Relaxed structures from a DFT study of these cases:
- an O vacancy with added H near the interface of La-doped HfO2/SiO2 on Si(001)
- an O vacancy near the interface of La-doped HfO2/SiO2 on Si(001)

They can include metastable forms and reference structures, such as a clean host or a free molecule. Learned potentials proposed many of the starting structures, and made any amorphous part.

A periodic cell (H5Hf29La4O128Si122, net moment 1 μB), relaxed in r2SCAN:
288
Lattice="10.8885 0 0 0 10.8885 0 -0.2157 0.2866 38.3443" pbc="T T T"
Si 7.342 1.518 0.16
Si 6.435 6.615 0.345
Si 3.564 9.489 0.299
Si 9.242 3.98 0.476
Si 4.304 4.372 0.515
Si 1.65 7.039 0.482
Si 9.953 10.055 0.514
Si 0.694 0.969 0.629
Si 5.523 2.642 1.501
Si 5.324 8.338 1.528
Si 8.014 5.515 1.72
Si 10.876 8.224 1.664
Si 2.511 0.044 1.784
Si 8.247 0.104 1.796
Si 10.758 2.798 1.82
Si 2.78 5.538 1.858
Si 4.043 1.424 2.947
Si 6.725 4.063 3.05
Si 9.448 6.884 3.001
Si 6.733 9.608 2.968
Si 1.32 4.156 3.086
Si 4.091 6.99 3.116
Si 1.262 9.539 3.178
Si 9.445 1.496 3.251
Si 5.369 0.067 4.356
Si 2.702 2.774 4.387
Si 5.404 5.508 4.393
Si 10.811 5.53 4.393
Si 8.088 8.241 4.363
Si 10.819 0.064 4.495
Si 8.051 2.824 4.529
Si 2.672 8.234 4.499
Si 1.338 1.425 5.798
Si 6.687 1.413 5.803
Si 4.018 4.165 5.758
Si 9.468 4.19 5.805
Si 1.282 6.859 5.8
Si 6.774 6.858 5.765
Si 4.041 9.62 5.794
Si 9.429 9.583 5.784
Si 5.348 2.802 7.142
Si 10.832 2.799 7.124
Si 2.648 5.493 7.132
Si 5.395 8.224 7.116
Si 10.811 8.24 7.136
Si 8.079 10.94 7.131
Si 2.683 0.07 7.167
Si 8.12 5.534 7.168
Si 4.01 1.447 8.529
Si 9.45 1.423 8.474
Si 1.296 4.143 8.502
Si 6.738 4.149 8.499
Si 4.021 6.864 8.478
Si 9.476 6.895 8.524
Si 1.3 9.587 8.509
Si 6.74 9.584 8.5
Si -0.051 0.1 9.839
Si 5.401 0.084 9.844
Si 8.068 2.751 9.848
Si -0.043 5.523 9.846
Si 2.622 2.779 9.871
Si 5.377 5.514 9.851
Si 2.662 8.201 9.855
Si 8.099 8.242 9.86
Si 9.468 4.124 11.133
Si 4.005 4.13 11.195
Si 6.746 6.872 11.217
Si 4.039 9.603 11.165
Si 9.458 9.642 11.177
Si 1.277 1.443 11.271
Si 6.705 1.425 11.288
Si 1.323 6.833 11.257
Si 8.105 5.425 12.483
Si -0.062 8.28 12.49
Si 5.393 8.277 12.538
Si 2.708 10.949 12.543
Si 5.267 2.777 12.633
Si 10.771 2.839 12.589
Si 2.677 5.414 12.619
Si 8.132 10.97 12.601
Si 9.49 6.825 13.746
Si 6.706 4.142 13.902
Si 4.059 6.869 13.861
Si 1.316 9.624 13.863
Si 9.427 1.501 13.995
Si 6.768 9.605 13.954
Si 3.902 1.412 14.091
Si 1.298 4.05 14.061
Si 0.318 0.457 15.085
Si 0.234 5.847 15.115
Si 7.938 7.902 15.086
Si 2.488 8.03 15.121
Si 5.645 5.78 15.194
Si 5.614 0.295 15.28
Si 7.768 2.6 15.313
Si 1.981 2.159 15.404
O 1.352 6.949 15.603
O 6.809 6.863 15.688
O 6.693 1.437 15.784
H 5.04 5.211 16.429
O 8.87 8.367 16.372
H -0.082 10.857 16.427
O 3.188 8.548 16.524
O 10.454 5.435 16.558
O 8.217 3.378 16.701
O 5.036 10.484 16.661
O 2.021 2.327 17.101
Si 3.794 9.762 17.374
O 2.624 10.786 17.742
Si 8.9 8.298 17.958
Si 10.515 5.618 18.131
Si 8.152 3.935 18.202
Si 1.902 1.227 18.304
O 7.238 5.269 18.391
O 7.428 7.954 18.533
O 9.41 9.72 18.496
O 9.879 7.092 18.585
O 0.361 0.805 18.677
O 9.629 4.396 18.718
O 1.106 5.583 18.791
O 4.326 9.164 18.809
O 5.185 6.668 19.093
O 7.544 2.785 19.153
Si 6.808 6.6 19.193
Si 10.293 10.661 19.469
O 2.578 1.667 19.721
Si 4.27 7.826 19.739
O 5.752 0.933 19.912
O 2.8 7.199 20.038
Si 2.046 5.756 20.086
O 3.203 4.631 20.158
Si 6.575 2.247 20.31
O 0.3 9.541 20.296
O 9.365 0.552 20.511
O 5.577 3.515 20.706
O 7.263 6.65 20.755
O 2.855 9.878 20.894
O 5.088 8.428 21.038
Hf 4.744 10.552 21.051
O 0.567 3.064 21.266
Si 4.254 4.245 21.324
O 1.051 5.64 21.401
La 9.928 7.391 21.433
Si 1.398 9.747 21.511
Hf 2.1 1.903 21.635
O 9.477 4.988 21.565
O 7.439 2.066 21.684
O 8.452 9.151 21.66
Si 0.033 4.397 21.955
O 4.911 5.508 22.101
Hf 8.347 0.25 22.167
O 1.066 0.264 22.286
O 3.923 0.909 22.324
Hf 6.775 8.252 22.299
O 3.43 3.365 22.402
O 1.099 8.49 22.439
O 6.28 10.359 22.414
La 7.33 4.569 22.47
O 7.813 6.777 23.159
O -0.022 4.148 23.548
O 9.611 0.509 23.611
O 2.641 6.723 23.715
O 10.222 7.363 23.76
O 5.277 8.098 23.828
Hf 4.498 6.326 23.923
O 1.932 1.966 23.961
O 5.773 2.577 24.095
Hf 3.977 1.767 24.161
Hf 1.157 7.806 24.429
O 7.567 9.092 24.352
O 6.219 5.156 24.482
Hf 0.478 0.748 24.556
O 1.367 9.84 24.925
Hf 8.644 7.457 24.954
O 4.118 10.812 24.998
Hf 5.839 9.727 25.179
Hf 10.7 4.259 25.498
O 0.814 5.97 25.482
O 8.997 5.464 25.582
O 10.341 2.147 25.732
Hf 5.943 3.687 25.783
O 4.205 5.793 25.878
O 4.132 2.688 26.158
O 9.844 8.462 26.247
O 2.281 7.878 26.308
O 7.653 2.968 26.419
O 4.829 8.672 26.545
Hf 2.766 9.84 26.533
O 6.643 10.911 26.581
O 1.725 0.806 26.659
O 1.565 3.873 26.84
Hf 2.338 5.887 26.794
O 7.435 7.371 26.829
Hf 5.409 6.864 27.349
Hf 9.138 1.995 27.398
O 6.326 5.027 27.409
O 9.875 4.094 27.511
Hf 8.308 5.465 27.546
Hf 2.897 2.068 27.678
O 9.62 10.928 27.739
O 4.006 10.941 27.899
Hf 8.988 8.794 27.981
O 3.806 5.946 28.306
Hf 6.111 0.355 28.433
O 1.078 6.121 28.395
O 1.697 9.55 28.393
O 9.251 6.835 28.694
O 10.702 2.153 28.805
H 4.939 3.197 28.814
Hf 0.603 4.09 28.844
O 4.818 2.23 28.855
O 7.477 1.845 28.968
O 7.349 9.633 28.954
Hf 0.309 11.058 29.144
O 2.445 3.437 29.193
O 5.775 7.259 29.29
O 2.216 0.955 29.509
O 8.166 4.671 29.476
O 10.317 9.185 29.483
Hf 1.166 7.75 29.692
O 3.241 8.039 29.788
Hf 3.219 10.072 29.915
O 5.23 10.296 30.101
Hf 4.146 6.194 30.243
Hf 6.898 3.371 30.305
O 5.206 4.411 30.367
Hf 6.445 8.696 30.618
O -0.043 4.696 30.691
O 2.168 5.886 30.833
Hf 9.12 5.992 30.849
O 8.098 7.696 30.887
O -0.158 7.219 31.041
La 3.536 2.342 31.144
O 1.505 9.304 31.136
O -0.11 0.57 31.156
O 6.101 2.038 31.67
O 5.132 7.455 31.733
O 1.182 2.946 31.761
Si 1.365 4.745 31.801
O 3.327 10.951 31.814
O 7.868 4.33 31.919
La 9.762 9.055 31.997
Si 0.042 1.828 32.178
O 9.422 2.386 32.265
O 7.219 9.65 32.435
O 3.003 4.366 32.452
O 9.286 6.557 32.939
Si 8.51 3.414 33.121
Hf 2.295 9.741 33.051
O 0.713 5.291 33.164
Si 6.018 1.995 33.302
Si 4.632 7.47 33.302
O 3.101 7.968 33.302
O 4.812 3.073 33.612
O 0.509 1.365 33.673
O 4.79 5.895 33.731
O 5.754 0.491 33.818
Si 3.964 4.486 33.77
O 0.313 9.765 33.834
O 7.379 2.591 33.923
Si 10.192 5.644 33.9
Si 6.477 9.897 33.878
O 5.498 8.598 34.079
O 9.394 4.24 34.151
O 3.051 10.694 34.596
Si 0.042 11.113 34.771
O 3.167 4.47 35.129
O 9.415 0.551 35.219
O 7.416 9.908 35.197
O 10.53 6.226 35.348
Si 2.625 0.427 36.019
O 2.747 2.045 35.985
O 1.002 11.016 36.056
Si 8.254 10.841 36.248
Si 2.482 3.602 36.313
O 0.934 4.081 36.337
Si 0.092 5.435 36.699
O 7.253 0.997 37.009
O 3.474 10.646 37.223
O 9.079 9.987 37.345
O 9.671 5.011 37.513
O 0.975 6.497 37.498
H 6.864 7.421 37.452
H 0.854 1.798 37.655
O 3.203 3.975 37.675
O 8.032 3.125 38.186
O 5.108 5.769 38.191
O 2.415 8.494 38.219

A periodic cell (H5Hf29La4O128Si122, charge +1), relaxed in HSE06:
288
Lattice="10.8885 0 0 0 10.8885 0 -0.2157 0.2866 38.3443" pbc="T T T"
Si 7.374 1.512 0.155
Si 6.453 6.624 0.348
Si 3.574 9.478 0.326
Si 9.264 3.982 0.471
Si 4.334 4.369 0.517
Si 1.655 7.03 0.465
Si 9.976 10.049 0.536
Si 0.709 0.962 0.646
Si 5.55 2.634 1.499
Si 5.332 8.331 1.543
Si 8.032 5.52 1.716
Si 0.01 8.217 1.676
Si 2.52 0.04 1.804
Si 8.261 0.1 1.804
Si 10.766 2.792 1.827
Si 2.788 5.529 1.847
Si 4.055 1.43 2.944
Si 6.738 4.066 3.04
Si 9.457 6.888 3
Si 6.739 9.61 2.968
Si 1.328 4.156 3.08
Si 4.088 6.987 3.111
Si 1.267 9.541 3.188
Si 9.449 1.497 3.251
Si 5.375 0.07 4.353
Si 2.707 2.776 4.381
Si 5.407 5.507 4.385
Si 10.817 5.53 4.389
Si 8.092 8.244 4.359
Si 10.82 0.066 4.501
Si 8.055 2.827 4.528
Si 2.675 8.234 4.504
Si 4.019 4.169 5.749
Si 1.342 1.43 5.789
Si 6.689 1.416 5.795
Si 9.472 4.192 5.796
Si 1.281 6.86 5.795
Si 6.774 6.861 5.753
Si 4.044 9.624 5.787
Si 9.426 9.585 5.779
Si 8.077 0.056 7.127
Si 5.346 2.805 7.134
Si 10.832 2.802 7.117
Si 2.649 5.494 7.126
Si 5.395 8.227 7.108
Si 10.809 8.243 7.13
Si 2.684 0.072 7.159
Si 8.119 5.536 7.158
Si 9.447 1.429 8.463
Si 4.005 1.453 8.517
Si 1.291 4.149 8.49
Si 6.733 4.154 8.485
Si 4.017 6.869 8.467
Si 9.468 6.901 8.511
Si 1.295 9.593 8.496
Si 6.733 9.591 8.488
Si 5.393 0.089 9.834
Si 10.831 0.103 9.829
Si 8.062 2.756 9.837
Si -0.053 5.529 9.834
Si 5.369 5.516 9.84
Si 2.655 8.209 9.845
Si 2.616 2.786 9.862
Si 8.09 8.248 9.851
Si 9.46 4.13 11.117
Si 4.029 9.613 11.15
Si 3.993 4.139 11.182
Si 1.311 6.842 11.239
Si 6.734 6.877 11.201
Si 9.449 9.649 11.16
Si 1.268 1.448 11.256
Si 6.695 1.432 11.271
Si 8.094 5.429 12.47
Si 5.378 8.284 12.525
Si 10.808 8.287 12.477
Si 2.698 10.954 12.535
Si 5.25 2.781 12.618
Si 10.758 2.847 12.578
Si 2.663 5.424 12.606
Si 8.124 10.978 12.586
Si 9.473 6.83 13.728
Si 4.035 6.884 13.844
Si 1.291 9.638 13.841
Si 6.684 4.15 13.876
Si 6.754 9.616 13.928
Si 9.412 1.513 13.979
Si 1.283 4.063 14.041
Si 3.891 1.42 14.079
Si 0.302 0.473 15.067
Si 0.215 5.852 15.105
Si 7.911 7.907 15.06
Si 2.463 8.05 15.107
Si 5.615 5.783 15.167
Si 5.605 0.3 15.264
Si 7.748 2.618 15.296
Si 1.966 2.177 15.395
O 6.774 6.872 15.628
O 1.334 6.958 15.559
O 6.682 1.445 15.744
O 8.835 8.353 16.341
H 5.016 5.212 16.401
H 10.795 10.874 16.406
O 10.44 5.434 16.536
O 3.152 8.587 16.496
O 5.034 10.472 16.625
O 8.183 3.423 16.66
O 1.988 2.354 17.075
Si 3.777 9.788 17.352
O 2.638 10.849 17.691
Si 8.882 8.3 17.93
Si 10.48 5.622 18.112
Si 8.096 3.976 18.166
Si 1.886 1.257 18.291
O 7.21 5.324 18.349
O 9.429 9.721 18.412
O 9.851 7.095 18.548
O 7.416 7.985 18.526
O 0.354 0.797 18.635
O 9.577 4.412 18.691
O 1.072 5.586 18.756
O 4.289 9.193 18.785
O 7.439 2.827 19.071
O 5.162 6.715 19.068
Si 6.781 6.638 19.185
Si 10.261 10.671 19.418
O 2.539 1.706 19.705
Si 4.234 7.856 19.721
O 5.625 1.042 19.883
O 2.76 7.228 19.979
O 3.147 4.664 20.146
Si 2.001 5.792 20.053
Si 6.487 2.331 20.261
O 0.231 9.563 20.297
O 9.276 0.565 20.392
O 5.551 3.639 20.683
O 7.226 6.666 20.745
O 2.786 9.921 20.847
O 5.026 8.469 21.018
Hf 4.676 10.598 21.006
O 0.551 3.129 21.27
Si 4.208 4.325 21.316
O 1.005 5.71 21.361
La 9.869 7.435 21.441
Si 1.345 9.798 21.492
Hf 2.088 1.968 21.635
O 7.38 2.136 21.603
O 9.448 5.031 21.63
O 8.392 9.162 21.666
Si 0.023 4.459 21.969
Hf 8.254 0.294 22.052
O 4.798 5.612 22.093
O 0.997 0.331 22.23
O 3.862 0.897 22.337
Hf 6.69 8.304 22.327
O 6.248 10.402 22.293
O 3.444 3.387 22.379
La 7.253 4.638 22.44
O 1.073 8.573 22.467
O 7.672 6.784 23.193
O 9.495 0.584 23.498
O 0.068 4.224 23.555
O 10.108 7.489 23.717
O 5.177 8.144 23.835
O 1.923 1.972 23.935
O 2.521 6.763 23.918
Hf 4.402 6.372 23.97
O 5.794 2.398 24.142
Hf 3.955 1.721 24.191
Hf 0.354 0.822 24.405
O 6.006 5.039 24.44
O 7.461 9.09 24.354
Hf 1.01 7.958 24.471
Hf 8.56 7.463 24.963
O 1.249 10.011 24.992
O 4.083 10.797 25.079
Hf 5.802 9.709 25.313
Hf 10.662 4.314 25.495
O 8.899 5.446 25.536
O 0.589 6.155 25.52
O 10.37 2.162 25.694
Hf 5.994 3.569 25.777
O 4.139 6.003 25.968
O 4.18 2.655 26.201
O 9.779 8.466 26.223
O 2.121 8.029 26.326
O 7.729 2.975 26.454
O 4.781 8.644 26.63
Hf 2.744 9.907 26.612
O 1.487 4.093 26.719
Hf 2.204 6.037 26.668
O 6.658 10.869 26.668
O 7.347 7.332 26.803
O 1.822 0.811 27.043
O 6.272 4.996 27.336
Hf 9.202 1.979 27.447
Hf 5.421 6.851 27.408
O 9.887 4.101 27.523
Hf 8.266 5.409 27.523
O 9.727 10.914 27.741
Hf 3.293 1.901 27.898
Hf 9.08 8.787 28.036
O 4.135 10.849 27.976
O 3.8 5.715 28.413
O 1.136 6.152 28.387
H 3.697 4.743 28.473
O 1.824 9.523 28.516
Hf 6.206 0.301 28.563
O 9.22 6.793 28.648
Hf 0.717 4.066 28.734
O -0.084 2.164 28.78
O 7.664 1.749 28.959
O 7.457 9.551 29.042
O 5.103 2.087 29.094
O 2.603 3.417 29.074
Hf 0.468 11.082 29.063
O 8.046 4.629 29.419
O 5.78 7.159 29.37
O 10.453 9.167 29.473
O 2.399 0.917 29.67
Hf 1.242 7.706 29.735
O 3.327 7.935 29.756
Hf 3.306 9.987 30.053
Hf 6.759 3.258 30.152
O 5.315 10.174 30.183
Hf 4.199 6.174 30.448
O 5.156 4.411 30.515
O 0.024 4.622 30.61
Hf 6.527 8.6 30.678
O 2.196 5.835 30.843
Hf 9.134 5.868 30.798
O 8.164 7.596 30.906
O -0.149 7.13 30.988
O 0.052 0.518 31.108
La 3.652 2.309 31.208
O 1.639 9.129 31.263
O 6.14 1.991 31.674
O 1.268 2.911 31.755
O 7.936 4.214 31.818
Si 1.389 4.68 31.775
O 5.168 7.438 31.842
O 3.413 10.852 31.926
La 9.851 8.934 31.993
Si 0.143 1.759 32.148
O 9.52 2.285 32.256
O 3.07 4.363 32.474
O 7.311 9.555 32.483
O 9.322 6.492 32.905
Si 8.57 3.335 33.035
O 0.735 5.23 33.13
Hf 2.364 9.67 33.15
Si 6.09 1.949 33.3
Si 4.713 7.425 33.43
O 3.186 7.908 33.471
O 4.873 3.018 33.633
O 0.6 1.296 33.653
O 5.845 0.44 33.817
Si 4.032 4.438 33.788
O 4.881 5.837 33.8
O 7.457 2.537 33.89
Si 10.212 5.572 33.861
O 0.352 9.714 33.874
Si 6.566 9.85 33.908
O 9.425 4.171 34.091
O 5.602 8.55 34.171
O 3.129 10.663 34.672
Si 0.099 11.084 34.771
O 3.221 4.423 35.141
O 9.485 0.549 35.247
O 7.493 9.893 35.233
O 10.546 6.16 35.314
O 2.777 2.027 36.047
Si 2.662 0.413 36.057
O 1.044 11.003 36.074
Si 2.523 3.587 36.326
Si 8.321 10.843 36.257
O 0.981 4.076 36.368
Si 0.114 5.42 36.68
O 7.312 0.995 37.024
O 3.501 10.653 37.285
O 9.122 9.993 37.377
O 9.707 4.997 37.519
O 0.959 6.518 37.48
H 6.873 7.441 37.458
H 0.847 1.778 37.664
O 3.235 3.974 37.691
O 8.039 3.135 38.209
O 5.132 5.774 38.215
O 2.433 8.485 38.242

A periodic cell (H5Hf29La4O128Si122, net moment 1 μB), relaxed in HSE06:
288
Lattice="10.8885 0 0 0 10.8885 0 -0.2157 0.2866 38.3443" pbc="T T T"
Si 7.346 1.504 0.168
Si 6.426 6.609 0.344
Si 3.55 9.477 0.308
Si 9.243 3.973 0.478
Si 4.301 4.356 0.53
Si 1.635 7.021 0.475
Si 9.939 10.039 0.533
Si 0.677 0.954 0.638
Si 5.529 2.628 1.509
Si 5.311 8.328 1.535
Si 8.01 5.513 1.718
Si 10.876 8.214 1.677
Si 2.497 0.037 1.792
Si 8.241 0.097 1.817
Si 10.746 2.782 1.833
Si 2.77 5.527 1.864
Si 4.033 1.419 2.945
Si 6.722 4.059 3.046
Si 9.439 6.88 3.001
Si 6.72 9.599 2.969
Si 1.31 4.146 3.086
Si 4.076 6.985 3.115
Si 1.252 9.537 3.184
Si 9.435 1.489 3.261
Si 5.357 0.061 4.354
Si 2.693 2.768 4.385
Si 5.394 5.503 4.39
Si 10.801 5.523 4.392
Si 8.078 8.236 4.362
Si 10.81 0.06 4.505
Si 8.042 2.822 4.534
Si 2.661 8.232 4.504
Si 1.332 1.422 5.795
Si 6.676 1.407 5.796
Si 4.008 4.161 5.751
Si 9.461 4.185 5.802
Si 1.271 6.853 5.794
Si 6.764 6.853 5.758
Si 4.032 9.617 5.791
Si 9.416 9.577 5.781
Si 5.338 2.799 7.137
Si 10.824 2.795 7.122
Si 2.64 5.489 7.127
Si 5.387 8.22 7.112
Si 10.801 8.236 7.132
Si 8.069 10.938 7.128
Si 2.676 0.066 7.165
Si 8.111 5.53 7.163
Si 4 1.446 8.52
Si 9.442 1.42 8.466
Si 1.286 4.142 8.493
Si 6.728 4.145 8.488
Si 4.012 6.86 8.47
Si 9.464 6.893 8.514
Si 1.291 9.584 8.499
Si 6.728 9.583 8.491
Si 5.391 0.084 9.837
Si 10.828 0.095 9.832
Si 8.06 2.75 9.841
Si -0.055 5.522 9.838
Si 5.367 5.509 9.844
Si 2.653 8.201 9.849
Si 2.614 2.78 9.864
Si 8.089 8.242 9.853
Si 9.46 4.123 11.122
Si 3.995 4.129 11.185
Si 1.311 6.833 11.243
Si 6.737 6.869 11.203
Si 4.031 9.604 11.151
Si 9.45 9.639 11.165
Si 1.269 1.441 11.257
Si 6.696 1.425 11.275
Si 8.097 5.423 12.477
Si 5.386 8.279 12.526
Si 10.809 8.275 12.483
Si 2.702 10.948 12.533
Si 5.254 2.775 12.623
Si 10.762 2.841 12.58
Si 2.667 5.415 12.607
Si 8.129 10.972 12.589
Si 9.48 6.817 13.741
Si 4.044 6.876 13.839
Si 1.295 9.632 13.837
Si 6.689 4.143 13.884
Si 6.766 9.607 13.932
Si 9.419 1.506 13.981
Si 1.292 4.051 14.043
Si 3.899 1.407 14.08
Si 0.309 0.464 15.068
Si 0.229 5.839 15.115
Si 7.926 7.903 15.075
Si 2.476 8.048 15.098
Si 5.621 5.78 15.174
Si 5.616 0.29 15.268
Si 7.76 2.615 15.305
Si 1.978 2.164 15.398
O 1.348 6.954 15.539
O 6.78 6.87 15.624
O 6.691 1.44 15.738
O 8.855 8.351 16.345
H 5.017 5.214 16.406
H 10.794 10.857 16.4
O 3.172 8.582 16.475
O 10.485 5.419 16.551
O 5.053 10.455 16.621
O 8.204 3.42 16.658
O 2.016 2.342 17.065
Si 3.797 9.769 17.357
O 2.659 10.837 17.671
Si 8.906 8.296 17.942
Si 10.516 5.617 18.133
Si 8.125 3.965 18.177
Si 1.909 1.243 18.29
O 7.235 5.311 18.345
O 9.446 9.721 18.415
O 9.881 7.09 18.538
O 7.435 7.968 18.51
O 0.37 0.791 18.593
O 9.608 4.401 18.688
O 1.103 5.581 18.781
O 4.313 9.155 18.767
O 7.484 2.802 19.067
O 5.191 6.699 19.075
Si 6.81 6.624 19.194
Si 10.306 10.659 19.417
O 2.561 1.685 19.695
Si 4.269 7.842 19.741
O 5.689 1.006 19.87
O 2.799 7.208 20.002
O 3.2 4.652 20.142
Si 2.041 5.77 20.083
O 0.312 9.555 20.245
Si 6.544 2.295 20.27
O 9.352 0.561 20.412
O 5.592 3.59 20.678
O 7.275 6.657 20.739
O 2.862 9.871 20.853
O 5.096 8.458 21.013
Hf 4.742 10.588 21.027
O 0.58 3.103 21.27
Si 4.26 4.293 21.313
O 1.048 5.67 21.387
La 9.926 7.407 21.507
Si 1.402 9.774 21.471
Hf 2.118 1.946 21.645
O 7.447 2.106 21.603
O 9.487 5.002 21.618
O 8.472 9.17 21.656
Si 0.05 4.42 21.988
Hf 8.351 0.284 22.09
O 4.887 5.565 22.083
O 1.063 0.302 22.208
O 3.916 0.907 22.309
Hf 6.774 8.304 22.327
O 6.322 10.403 22.297
O 3.464 3.386 22.375
O 1.076 8.554 22.43
La 7.304 4.613 22.473
O 7.81 6.806 23.156
O 9.602 0.584 23.531
O 0.056 4.175 23.573
O 2.631 6.83 23.723
O 10.206 7.455 23.769
O 5.284 8.13 23.83
O 1.968 1.96 23.91
Hf 4.472 6.372 23.933
O 5.803 2.53 24.065
Hf 4.009 1.733 24.184
O 7.543 9.119 24.334
O 6.151 5.121 24.445
Hf 0.442 0.821 24.5
Hf 1.141 7.902 24.454
Hf 8.63 7.489 24.979
O 1.326 9.958 24.966
O 4.167 10.787 25.018
Hf 5.862 9.711 25.301
Hf 10.721 4.319 25.532
O 0.779 6.077 25.47
O 8.994 5.495 25.581
O 10.395 2.172 25.728
Hf 5.995 3.633 25.769
O 4.166 5.911 25.884
O 4.225 2.598 26.132
O 2.221 7.979 26.308
O 9.822 8.485 26.254
O 7.706 2.957 26.401
O 4.804 8.666 26.604
Hf 2.77 9.917 26.588
O 6.675 10.878 26.673
O 1.903 0.886 26.816
O 1.524 4.045 26.822
Hf 2.302 5.989 26.795
O 7.416 7.405 26.819
O 6.322 5.046 27.32
Hf 9.172 1.989 27.439
Hf 5.401 6.866 27.373
O 9.871 4.103 27.534
Hf 8.299 5.465 27.547
O 9.695 10.925 27.75
Hf 3.235 2.008 27.863
H 4.141 4.081 27.95
Hf 9.024 8.809 28.021
O 4.093 10.897 27.971
O 3.786 5.989 28.324
O 1.083 6.162 28.427
O 1.758 9.566 28.462
Hf 6.166 0.337 28.557
O 9.224 6.825 28.698
O -0.141 2.158 28.805
Hf 0.672 4.075 28.807
O 7.616 1.795 28.948
O 5.048 2.101 29.112
O 7.428 9.604 29.059
Hf 0.382 11.085 29.148
O 2.481 3.377 29.214
O 5.786 7.223 29.324
O 8.023 4.663 29.436
O 10.379 9.181 29.496
O 2.3 0.933 29.613
Hf 1.174 7.748 29.738
O 3.234 8.026 29.875
Hf 3.269 10.048 30
Hf 6.711 3.295 30.157
O 5.275 10.209 30.173
Hf 4.141 6.184 30.283
O 5.11 4.433 30.521
O -0.039 4.647 30.669
Hf 6.478 8.624 30.661
Hf 9.093 5.905 30.819
O 2.18 5.807 30.865
O 8.122 7.631 30.926
O -0.173 7.157 31.027
O -0.064 0.549 31.162
La 3.585 2.35 31.186
O 1.503 9.245 31.239
O 6.107 2.025 31.682
O 1.189 2.919 31.793
O 7.876 4.267 31.846
Si 1.347 4.692 31.814
O 5.134 7.424 31.786
O 3.361 10.892 31.891
La 9.792 8.975 31.993
Si 0.061 1.793 32.194
O 9.447 2.33 32.309
O 7.271 9.596 32.488
O 2.969 4.321 32.551
O 9.274 6.546 32.94
Si 8.497 3.391 33.067
Hf 2.304 9.699 33.093
O 0.681 5.255 33.166
Si 6.04 1.978 33.303
Si 4.652 7.439 33.352
O 3.128 7.942 33.393
O 4.827 3.04 33.649
O 0.524 1.317 33.696
O 5.798 0.468 33.829
Si 3.984 4.456 33.804
O 4.806 5.867 33.789
O 7.392 2.58 33.922
Si 10.16 5.613 33.881
O 0.306 9.721 33.892
Si 6.501 9.867 33.895
O 9.349 4.227 34.129
O 5.528 8.569 34.123
O 3.066 10.678 34.648
Si 0.051 11.078 34.788
O 3.243 4.444 35.207
O 7.407 9.889 35.25
O 9.434 0.526 35.282
O 10.508 6.186 35.344
Si 2.619 0.411 36.039
O 2.744 2.025 36.066
O 1 11.005 36.096
Si 2.501 3.587 36.339
Si 8.257 10.821 36.263
O 0.957 4.077 36.365
Si 0.09 5.417 36.68
O 7.265 0.982 37.05
O 3.466 10.641 37.267
O 9.051 9.967 37.397
O 9.689 4.987 37.534
O 0.94 6.497 37.505
H 6.846 7.418 37.453
H 0.81 1.788 37.664
O 3.173 3.948 37.74
O 8.014 3.125 38.227
O 5.101 5.758 38.225
O 2.414 8.473 38.255
